Relaxed structures from a DFT study of ZrCp(NMe2)3 adsorbed on α-cristobalite SiO2(101) with 4.9 Si-CH3 per nm²

They can include metastable forms and reference structures, such as a clean host or a free molecule. Learned potentials proposed many of the starting structures, and made any amorphous part.

A slab (C19H55N3O56Si32Zr), relaxed in r2SCAN+rVV10 with the first 40 atoms held:
166
Lattice="12.8567 0 0 -2.0524 12.6918 0 0 0 33" pbc="T T F"
H 7.08 2.814 5
H 3.353 5.987 5
H -0.375 9.16 5
H 8.755 12.333 5
H 1.73 0.184 5.474
H 10.859 3.357 5.474
H 7.132 6.53 5.474
H 3.405 9.703 5.474
O 5.86 1.102 6.332
O 2.133 4.275 6.332
O 11.262 7.448 6.332
O 7.535 10.621 6.332
Si 6.589 2.542 6.355
Si 2.862 5.715 6.355
Si -0.866 8.888 6.355
Si 8.264 12.061 6.355
Si 2.254 0.294 6.843
O 9.267 0.518 6.773
Si 11.383 3.467 6.843
O 5.539 3.691 6.773
Si 7.656 6.64 6.843
O 1.812 6.864 6.773
Si 3.929 9.813 6.843
O 10.941 10.037 6.773
O 0 2.816 6.898
O 9.129 5.989 6.898
O 5.402 9.162 6.898
O 1.675 12.335 6.898
Si 5.232 0.017 7.345
O 2.383 1.84 7.29
Si 1.505 3.19 7.345
O 11.512 5.013 7.29
Si 10.634 6.363 7.345
O 7.785 8.186 7.29
Si 6.907 9.536 7.345
O 4.058 11.358 7.29
O 7.806 2.577 7.414
O 4.078 5.75 7.414
O 0.351 8.923 7.414
O 9.48 12.096 7.414
Si 9.104 1.719 7.844
Si 5.374 4.893 7.839
Si 1.649 8.066 7.841
Si 10.777 11.24 7.844
O 10.408 2.673 7.866
O 6.681 5.844 7.866
O 2.953 9.019 7.865
O -0.772 12.19 7.865
O 5.276 0.629 8.843
O 1.546 3.82 8.837
O 10.686 6.97 8.839
O 6.954 10.15 8.842
O 8.906 1.121 9.329
O 5.146 4.294 9.315
O 1.438 7.468 9.322
O 10.561 10.659 9.332
Si 4.747 0.356 10.342
O 0.286 2.082 10.317
Si 1.015 3.524 10.332
Si 10.145 6.711 10.335
Si 6.425 9.88 10.342
O 9.391 5.286 10.388
O 5.67 8.455 10.37
O 1.947 11.618 10.372
O 9.113 7.887 10.718
Si 9.546 1.277 10.804
O 3.711 1.517 10.77
O 7.272 3.757 10.78
Si 5.81 4.442 10.777
O -0.031 4.668 10.788
O 3.556 6.94 10.819
Si 2.089 7.611 10.791
O -0.183 10.117 10.822
Si -1.651 10.789 10.806
O 5.391 11.048 10.761
O 11.012 0.605 10.861
O 9.686 2.829 11.239
O 5.972 5.992 11.214
O 2.229 9.16 11.24
Si 8.745 4.151 11.347
Si 5.046 7.323 11.347
O -1.502 12.333 11.278
O 5.962 0.395 11.414
Si 12.513 0.999 11.351
O 2.228 3.556 11.407
O 11.365 6.749 11.399
O 7.634 9.914 11.419
Si 1.307 10.494 11.35
O 4.848 3.693 11.834
O 1.126 6.843 11.832
Si 8.944 9.045 11.848
O 10.246 10.017 11.848
O 8.577 0.52 11.852
Si 3.55 2.72 11.851
Si -0.187 5.891 11.851
Si 5.225 12.238 11.853
C 12.481 1.706 13.052
H 11.756 2.522 13.065
C 8.578 4.684 13.103
C 4.967 7.881 13.104
C 1.206 11.074 13.1
H 7.784 5.429 13.18
H 4.144 8.588 13.227
H 0.422 11.83 13.18
H 0.589 2.122 13.345
H 5.884 8.371 13.436
H 9.486 5.116 13.525
H 7.985 7.508 13.482
C 8.743 8.29 13.511
H 2.133 11.52 13.463
C 3.39 2.09 13.574
C -0.389 5.305 13.584
C 5.048 11.586 13.566
H 2.596 1.351 13.678
H 8.289 3.828 13.716
H 11.605 4.648 13.695
H 4.233 10.868 13.651
H 12.179 0.985 13.813
H 4.778 7.029 13.762
H 9.684 7.83 13.821
H 0.944 10.243 13.76
H 4.327 1.618 13.878
H 0.496 4.755 13.908
H 5.97 11.077 13.859
H 8.382 12.09 14.019
H 10.927 11.317 14.243
H 3.186 2.908 14.269
H -0.523 6.156 14.255
H 8.459 9.019 14.268
H 4.866 12.397 14.275
H 9.825 2.21 14.409
C 8.794 11.499 14.825
C 10.14 11.095 14.948
H 9.04 0.845 15.216
C 9.553 1.791 15.39
H 11.655 3.416 15.652
H -0.245 11.876 15.651
H 8.832 2.486 15.847
C 8.08 10.986 15.935
H 2.691 0.653 16.074
C 10.263 10.327 16.13
H 7.03 11.133 16.144
N 10.706 1.611 16.238
H 11.173 9.883 16.506
C 0.027 12.526 16.48
C 11.314 2.89 16.556
C 8.989 10.254 16.74
Zr 9.672 12.664 16.963
H 10.607 3.551 17.079
N 0.909 0.336 17.166
H 12.187 2.764 17.204
H 0.679 11.953 17.16
H 8.75 9.743 17.661
H 1.839 2.113 17.862
C 1.321 1.219 18.245
H 9.466 1.306 18.793
H 0.464 1.55 18.835
N 11.103 0.014 18.932
H 2.018 0.713 18.93
H 10.596 11.365 19.417
C 9.935 0.633 19.513
H 7.133 12.581 19.826
C 9.71 11.823 19.87
H 9.05 11.011 20.215
H 10.196 1.217 20.409
H 10.048 12.367 20.766

A slab (C19H55N3O56Si32Zr), relaxed in r2SCAN+rVV10 with the first 40 atoms held:
166
Lattice="12.8567 0 0 -2.0524 12.6918 0 0 0 33" pbc="T T F"
H 7.08 2.814 5
H 3.353 5.987 5
H -0.375 9.16 5
H 8.755 12.333 5
H 1.73 0.184 5.474
H 10.859 3.357 5.474
H 7.132 6.53 5.474
H 3.405 9.703 5.474
O 5.86 1.102 6.332
O 2.133 4.275 6.332
O 11.262 7.448 6.332
O 7.535 10.621 6.332
Si 6.589 2.542 6.355
Si 2.862 5.715 6.355
Si -0.866 8.888 6.355
Si 8.264 12.061 6.355
Si 2.254 0.294 6.843
O 9.267 0.518 6.773
Si 11.383 3.467 6.843
O 5.539 3.691 6.773
Si 7.656 6.64 6.843
O 1.812 6.864 6.773
Si 3.929 9.813 6.843
O 10.941 10.037 6.773
O 0 2.816 6.898
O 9.129 5.989 6.898
O 5.402 9.162 6.898
O 1.675 12.335 6.898
Si 5.232 0.017 7.345
O 2.383 1.84 7.29
Si 1.505 3.19 7.345
O 11.512 5.013 7.29
Si 10.634 6.363 7.345
O 7.785 8.186 7.29
Si 6.907 9.536 7.345
O 4.058 11.358 7.29
O 7.806 2.577 7.414
O 4.078 5.75 7.414
O 0.351 8.923 7.414
O 9.48 12.096 7.414
Si 9.102 1.72 7.839
Si 5.376 4.893 7.841
Si 1.648 8.066 7.844
Si 10.778 11.238 7.845
O 10.408 2.67 7.866
O 6.681 5.846 7.865
O 2.955 9.017 7.865
O -0.774 12.192 7.866
O 5.272 0.646 8.838
O 1.555 3.801 8.838
O 10.682 6.977 8.842
O 6.946 10.148 8.843
O 8.87 1.119 9.314
O 5.163 4.298 9.323
O 1.43 7.487 9.332
O 10.578 10.643 9.331
Si 4.746 0.347 10.334
Si 1.018 3.532 10.334
Si 10.154 6.701 10.341
Si 6.422 9.871 10.343
O 1.971 11.593 10.322
O 0.276 2.1 10.376
O 9.403 5.274 10.364
O 5.681 8.438 10.376
O -0.021 4.698 10.729
O 11.002 0.584 10.767
Si 9.538 1.264 10.774
O 3.695 1.485 10.793
O 7.284 3.767 10.814
Si 5.816 4.436 10.792
O 3.545 6.943 10.818
Si 2.075 7.612 10.806
O 9.115 7.864 10.76
Si -1.638 10.791 10.806
O 5.382 11.026 10.776
O -0.169 10.125 10.854
O 9.696 2.813 11.216
O 5.952 5.983 11.249
Si 12.472 0.977 11.341
Si 8.774 4.146 11.344
O 2.22 9.154 11.286
O -1.503 12.34 11.253
O 5.962 0.384 11.404
O 2.239 3.572 11.396
O 11.362 6.735 11.418
Si 5.032 7.319 11.354
O 7.642 9.915 11.407
Si 1.33 10.514 11.353
O 8.583 0.508 11.832
O 4.858 3.66 11.831
O 1.118 6.833 11.846
Si 8.95 9.057 11.849
Si 3.542 2.712 11.851
Si -0.186 5.865 11.852
O 10.257 10.021 11.851
Si 5.227 12.234 11.852
C 12.29 1.538 13.086
H 11.531 2.32 13.129
C 8.694 4.706 13.1
C 4.923 7.902 13.103
C 1.286 11.219 13.054
H 0.574 12.047 13.061
H 7.868 5.41 13.223
H 4.128 8.646 13.181
H 9.608 5.2 13.432
H 2.253 11.616 13.366
H 0.349 1.93 13.529
H 11.699 4.357 13.511
C -0.385 5.125 13.522
H 5.843 8.361 13.465
C 3.334 2.132 13.585
H 7.933 7.685 13.625
C 8.754 8.398 13.557
C 5.062 11.611 13.577
H 11.942 0.706 13.701
H 2.468 1.48 13.693
H 4.272 10.869 13.679
H 8.507 3.855 13.759
H 0.551 4.652 13.827
H 4.672 7.068 13.764
H 0.958 10.5 13.806
H 4.215 1.576 13.913
H 9.668 7.879 13.856
H 6 11.144 13.888
H -0.821 8.917 13.984
H 3.202 2.985 14.255
H -0.648 5.867 14.275
H 1.719 8.162 14.299
H 8.567 9.203 14.271
H -1.46 11.745 14.297
H 4.851 12.43 14.268
C -0.43 8.349 14.817
C 0.913 7.955 14.988
H 10.608 10.364 15.07
C -1.767 11.321 15.265
H 2.328 0.31 15.625
H 3.354 8.801 15.699
H 10.33 11.999 15.686
C -1.173 7.861 15.919
H 10.629 8.012 16.096
H 4.203 10.299 16.094
C 1.006 7.219 16.193
N -0.652 11.173 16.167
C 3.604 9.478 16.515
C -0.095 12.468 16.511
H 1.907 6.789 16.606
C -0.285 7.155 16.768
Zr 0.384 9.572 16.949
H 1.208 0.418 16.997
H 4.259 8.936 17.216
N 2.416 9.974 17.176
H 0.748 12.367 17.203
H -0.547 6.669 17.696
H 3.301 11.788 17.836
C 2.801 10.892 18.236
H 10.918 10.912 18.68
H 1.931 11.216 18.812
N -0.276 9.666 18.903
H 3.504 10.417 18.938
C -1.475 10.274 19.433
H 1.285 8.378 19.471
H 10.641 9.522 19.75
C 0.378 8.83 19.887
H -0.272 8.014 20.241
H -1.252 10.892 20.317
H 0.68 9.411 20.772

A slab (C19H55N3O56Si32Zr), relaxed in r2SCAN+rVV10 with the first 40 atoms held:
166
Lattice="12.8567 0 0 -2.0524 12.6918 0 0 0 33" pbc="T T F"
H 7.08 2.814 5
H 3.353 5.987 5
H -0.375 9.16 5
H 8.755 12.333 5
H 1.73 0.184 5.474
H 10.859 3.357 5.474
H 7.132 6.53 5.474
H 3.405 9.703 5.474
O 5.86 1.102 6.332
O 2.133 4.275 6.332
O 11.262 7.448 6.332
O 7.535 10.621 6.332
Si 6.589 2.542 6.355
Si 2.862 5.715 6.355
Si -0.866 8.888 6.355
Si 8.264 12.061 6.355
Si 2.254 0.294 6.843
O 9.267 0.518 6.773
Si 11.383 3.467 6.843
O 5.539 3.691 6.773
Si 7.656 6.64 6.843
O 1.812 6.864 6.773
Si 3.929 9.813 6.843
O 10.941 10.037 6.773
O 0 2.816 6.898
O 9.129 5.989 6.898
O 5.402 9.162 6.898
O 1.675 12.335 6.898
Si 5.232 0.017 7.345
O 2.383 1.84 7.29
Si 1.505 3.19 7.345
O 11.512 5.013 7.29
Si 10.634 6.363 7.345
O 7.785 8.186 7.29
Si 6.907 9.536 7.345
O 4.058 11.358 7.29
O 7.806 2.577 7.414
O 4.078 5.75 7.414
O 0.351 8.923 7.414
O 9.48 12.096 7.414
Si 9.103 1.72 7.845
Si 5.376 4.892 7.843
Si 1.647 8.066 7.838
Si 10.778 11.239 7.841
O 10.409 2.671 7.865
O 6.68 5.846 7.866
O 2.954 9.017 7.865
O -0.774 12.192 7.865
O 5.28 0.632 8.842
O 1.547 3.801 8.843
O 10.672 6.99 8.839
O 6.963 10.14 8.839
O 8.888 1.143 9.334
O 5.172 4.293 9.326
O 1.422 7.468 9.316
O 10.569 10.645 9.324
Si 4.747 0.369 10.341
Si 1.016 3.538 10.344
O 9.409 5.265 10.334
Si 10.141 6.705 10.336
Si 6.416 9.892 10.334
O 0.263 2.112 10.385
O 5.655 8.471 10.398
O 1.932 11.64 10.371
O 5.389 11.079 10.699
O 10.995 0.603 10.831
Si 9.526 1.275 10.81
O 3.717 1.544 10.753
Si 5.815 4.454 10.799
O -0.014 4.707 10.762
O 3.544 6.934 10.789
Si 2.084 7.624 10.778
O 9.097 7.854 10.786
O -0.174 10.119 10.828
Si -1.639 10.793 10.794
O 7.279 3.777 10.851
O 5.963 6.007 11.224
O 2.248 9.175 11.208
O -1.5 12.343 11.24
O 9.677 2.821 11.28
Si 1.318 10.503 11.35
O 5.952 0.399 11.422
Si 12.484 0.983 11.36
O 2.232 3.579 11.414
Si 8.775 4.173 11.354
O 11.354 6.739 11.41
Si 5.019 7.326 11.351
O 7.632 9.93 11.403
Si 3.548 2.729 11.85
Si -0.177 5.905 11.848
O 1.117 6.883 11.836
O 10.25 10.029 11.835
Si 5.213 12.223 11.843
O 8.562 0.509 11.852
O 4.846 3.705 11.853
Si 8.94 9.074 11.852
C 12.386 1.553 13.114
C 8.715 4.861 13.063
H 8.002 5.688 13.07
C 4.87 7.831 13.118
C 1.248 11.055 13.109
H 11.587 2.292 13.207
H 4.039 8.53 13.231
H 0.429 11.765 13.238
H 9.678 5.256 13.39
H 4.274 10.637 13.435
H 2.169 11.54 13.439
H 0.451 2.017 13.468
H 5.765 8.307 13.52
C 5.014 11.435 13.489
H 2.546 1.356 13.638
C 3.369 2.067 13.558
C -0.334 5.269 13.568
C 8.742 8.483 13.583
H 11.737 4.521 13.664
H 4.647 6.952 13.726
H 7.876 7.831 13.697
H 12.147 0.715 13.773
H 4.286 1.548 13.844
H 8.375 4.131 13.801
H 1.058 10.202 13.764
H 5.963 10.99 13.799
H 0.607 4.806 13.876
H 9.626 7.926 13.901
H 6.646 2.557 14.059
H 9.195 1.782 14.329
H 3.195 2.874 14.273
H -0.551 6.083 14.263
H 8.616 9.332 14.259
H 4.706 12.14 14.26
H 5.997 5.205 14.507
C 7.039 1.934 14.85
C 8.385 1.533 14.998
H 10.353 3.523 15.377
H 5.216 3.941 15.471
C 5.766 4.879 15.535
H 7.895 6.46 15.529
C 6.293 1.357 15.905
H 5.09 5.634 15.967
C 8.476 0.711 16.145
H 5.234 1.479 16.083
N 6.961 4.736 16.335
H 11.255 4.688 16.346
C 10.813 3.679 16.356
H 9.376 0.25 16.524
H 11.645 2.963 16.453
C 7.614 6.024 16.499
C 7.181 0.599 16.705
H 6.947 6.744 16.997
Zr 7.866 3.032 17.067
H 8.519 5.928 17.101
N 9.84 3.542 17.417
H 6.914 0.038 17.588
C 10.45 3.786 18.707
H 10.881 4.799 18.759
H 11.272 3.081 18.912
H 5.697 4.469 18.923
N 7.116 2.936 18.979
H 8.414 1.325 19.373
H 9.713 3.697 19.506
C 6.021 3.663 19.581
C 7.579 1.865 19.835
H 5.157 3.011 19.781
H 6.787 1.132 20.055
H 6.319 4.104 20.545
H 7.943 2.251 20.799

A slab (C19H55N3O56Si32Zr), relaxed in r2SCAN+rVV10 with the first 40 atoms held:
166
Lattice="12.8567 0 0 -2.0524 12.6918 0 0 0 33" pbc="T T F"
H 7.08 2.814 5
H 3.353 5.987 5
H -0.375 9.16 5
H 8.755 12.333 5
H 1.73 0.184 5.474
H 10.859 3.357 5.474
H 7.132 6.53 5.474
H 3.405 9.703 5.474
O 5.86 1.102 6.332
O 2.133 4.275 6.332
O 11.262 7.448 6.332
O 7.535 10.621 6.332
Si 6.589 2.542 6.355
Si 2.862 5.715 6.355
Si -0.866 8.888 6.355
Si 8.264 12.061 6.355
Si 2.254 0.294 6.843
O 9.267 0.518 6.773
Si 11.383 3.467 6.843
O 5.539 3.691 6.773
Si 7.656 6.64 6.843
O 1.812 6.864 6.773
Si 3.929 9.813 6.843
O 10.941 10.037 6.773
O 0 2.816 6.898
O 9.129 5.989 6.898
O 5.402 9.162 6.898
O 1.675 12.335 6.898
Si 5.232 0.017 7.345
O 2.383 1.84 7.29
Si 1.505 3.19 7.345
O 11.512 5.013 7.29
Si 10.634 6.363 7.345
O 7.785 8.186 7.29
Si 6.907 9.536 7.345
O 4.058 11.358 7.29
O 7.806 2.577 7.414
O 4.078 5.75 7.414
O 0.351 8.923 7.414
O 9.48 12.096 7.414
Si 9.104 1.719 7.845
Si 5.376 4.893 7.841
Si 1.649 8.066 7.84
Si 10.778 11.239 7.842
O 10.407 2.674 7.865
O 6.681 5.846 7.865
O 2.954 9.018 7.865
O -0.774 12.191 7.865
O 5.27 0.653 8.833
O 1.547 3.803 8.842
O 10.673 6.97 8.843
O 6.951 10.149 8.841
O 8.907 1.123 9.331
O 5.162 4.294 9.32
O 1.437 7.474 9.323
O 10.567 10.646 9.326
Si 4.722 0.379 10.325
Si 0.994 3.552 10.336
Si 10.132 6.727 10.342
Si 6.405 9.9 10.337
O 1.915 11.643 10.32
O 0.212 2.139 10.368
O 9.37 5.306 10.407
O 5.654 8.473 10.387
O -0.019 4.743 10.738
O 9.11 7.913 10.732
O 5.375 11.077 10.728
Si 9.525 1.278 10.815
O 3.686 1.539 10.761
O 7.264 3.769 10.839
Si 5.801 4.452 10.793
O 3.543 6.953 10.834
Si 2.084 7.642 10.791
O -0.188 10.125 10.847
Si -1.648 10.812 10.799
O 10.987 0.596 10.897
O 9.682 2.833 11.24
O 5.96 6.005 11.219
O 2.241 9.196 11.213
O -1.491 12.367 11.217
Si 1.313 10.527 11.33
O 5.927 0.406 11.404
Si 12.489 1.002 11.372
O 2.199 3.571 11.419
Si 8.749 4.159 11.371
O 11.345 6.772 11.414
Si 5.034 7.335 11.36
O 7.617 9.943 11.413
O 4.819 3.71 11.837
Si -0.188 5.928 11.838
O 1.105 6.907 11.843
Si 8.935 9.091 11.837
O 10.227 10.076 11.85
Si 5.189 12.245 11.845
O 8.534 0.538 11.853
Si 3.524 2.732 11.854
C 12.496 1.578 13.128
C 8.662 4.694 13.137
C 4.959 7.872 13.123
C 1.269 11.153 13.063
H 0.453 11.871 13.154
H 0.474 2.251 13.331
H 7.84 5.399 13.27
H 4.131 8.569 13.265
H 11.576 2.12 13.359
H 2.188 11.661 13.353
H 9.578 5.176 13.482
C -0.357 5.258 13.541
H 5.871 8.367 13.457
C 8.74 8.405 13.534
H 4.127 10.838 13.545
C 4.964 11.536 13.525
C 3.358 2.11 13.58
H 11.75 4.468 13.592
H 8.003 7.602 13.556
H 2.539 1.4 13.697
H 12.568 0.74 13.827
H 8.465 3.832 13.779
H 4.782 7.008 13.769
H 1.086 10.341 13.771
H 5.861 10.993 13.828
H 4.282 1.613 13.885
H 0.598 4.833 13.859
H 9.69 8.003 13.893
H 8.434 12.011 14.005
H 8.414 9.18 14.229
H 3.184 2.943 14.266
H -0.629 6.04 14.253
H 4.791 12.312 14.273
H -1.035 11.171 14.622
H 9.415 1.668 14.657
H 10.106 10.786 14.692
C 7.924 12.231 14.932
C 9.397 0.779 15.269
C 11.001 10.901 15.299
H 0.458 3.326 15.626
H 10.962 4.059 15.719
H -1.604 9.914 15.722
C 7.683 11.33 16
H 8.016 10.304 16.061
N 10.821 11.892 16.334
C 8.809 0.654 16.549
H 0.025 12.37 16.52
H 0.973 1.935 16.582
C 0.305 2.799 16.579
N 11.779 2.396 16.747
C 10.899 3.54 16.688
H 9.86 3.246 16.845
Zr 11.308 0.399 16.97
C 6.959 12.018 16.999
H 8.292 1.431 17.095
C -0.82 12.006 17.125
H 0.627 3.479 17.383
H 11.154 4.279 17.462
H -0.524 11.033 17.546
H 6.633 11.611 17.944
H 1.095 0.005 17.962
H 9.422 10.813 18.832
N 11.428 0.214 19.026
H 11.383 2.23 19.581
C 9.335 11.582 19.608
C 11.334 1.24 20.038
H 8.4 11.396 20.162
H 10.165 11.427 20.314
H 10.396 1.174 20.612
H 12.157 1.161 20.766
